Relaxed surfaces of Te3Ba5Sb4 (P-3m1)

Miller indices refer to the conventional cell with roughly a = 5.2 Å, c = 19.8 Å. A slab's termination, or an adsorbate's site, needn't be the most stable one. Unless it was free, the lattice is the bulk crystal's, which may come from another functional.

A (0001) slab with Ba3Sb4Te2 beyond the crystal's formula (8 Ba, 8 Sb and 5 Te atoms), relaxed in r2SCAN+rVV10:
21
Lattice="5.0421 0 0 -2.5211 4.3666 0 0 0 50.794" pbc="T T F"
Sb 2.521 1.456 7.825
Sb 0 0 8.265
Ba 0 2.911 10.55
Te 2.521 1.456 12.57
Ba 0 0 14.525
Te 0 2.911 16.541
Ba 2.521 1.456 18.503
Sb 0 0 20.729
Sb 0 2.911 21.207
Ba 2.521 1.456 23.409
Te 0 0 25.397
Ba 0 2.911 27.385
Sb 2.521 1.456 29.587
Sb 0 0 30.065
Ba 0 2.911 32.291
Te 2.521 1.456 34.253
Ba 0 0 36.269
Te 0 2.911 38.224
Ba 2.521 1.456 40.244
Sb 0 0 42.529
Sb 0 2.911 42.969

A (0001) slab with Ba2Sb4Te beyond the crystal's formula (7 Ba, 8 Sb and 4 Te atoms), relaxed in r2SCAN+rVV10:
19
Lattice="5.0421 0 0 -2.5211 4.3666 0 0 0 46.8156" pbc="T T F"
Sb 0 0 7.803
Sb 0 2.911 8.241
Ba 2.521 1.456 10.52
Te 0 0 12.548
Ba 0 2.911 14.505
Sb 2.521 1.456 16.742
Sb 0 0 17.22
Ba 0 2.911 19.426
Te 2.521 1.456 21.421
Ba 0 0 23.408
Te 0 2.911 25.394
Ba 2.521 1.456 27.39
Sb 0 0 29.596
Sb 0 2.911 30.074
Ba 2.521 1.456 32.31
Te 0 0 34.267
Ba 0 2.911 36.296
Sb 2.521 1.456 38.574
Sb 0 0 39.013

A (0001) slab (10 Ba, 8 Sb and 6 Te atoms), relaxed in r2SCAN+rVV10 with the first 14 atoms held:
24
Lattice="5.0421 0 0 0 8.7333 0 0 0 37.4913" pbc="T T F"
Sb 0 0 14.083
Sb 2.521 4.367 14.083
Sb 0 2.911 14.551
Sb 2.521 7.278 14.551
Ba 2.521 1.456 16.754
Ba 0 5.822 16.754
Te 0 0 18.746
Te 2.521 4.367 18.746
Ba 0 2.911 20.737
Ba 2.521 7.278 20.737
Sb 2.521 1.456 22.94
Sb 0 5.822 22.94
Sb 0 0 23.408
Sb 2.521 4.367 23.408
Ba 0 0.076 8.39
Te 2.521 7.302 9.838
Te 0 2.868 9.901
Ba 0 5.718 11.841
Ba 2.521 1.529 11.904
Ba 0 2.838 25.587
Ba 2.521 7.381 25.65
Te 2.521 1.499 27.59
Te 0 5.798 27.653
Ba 2.521 4.291 29.102
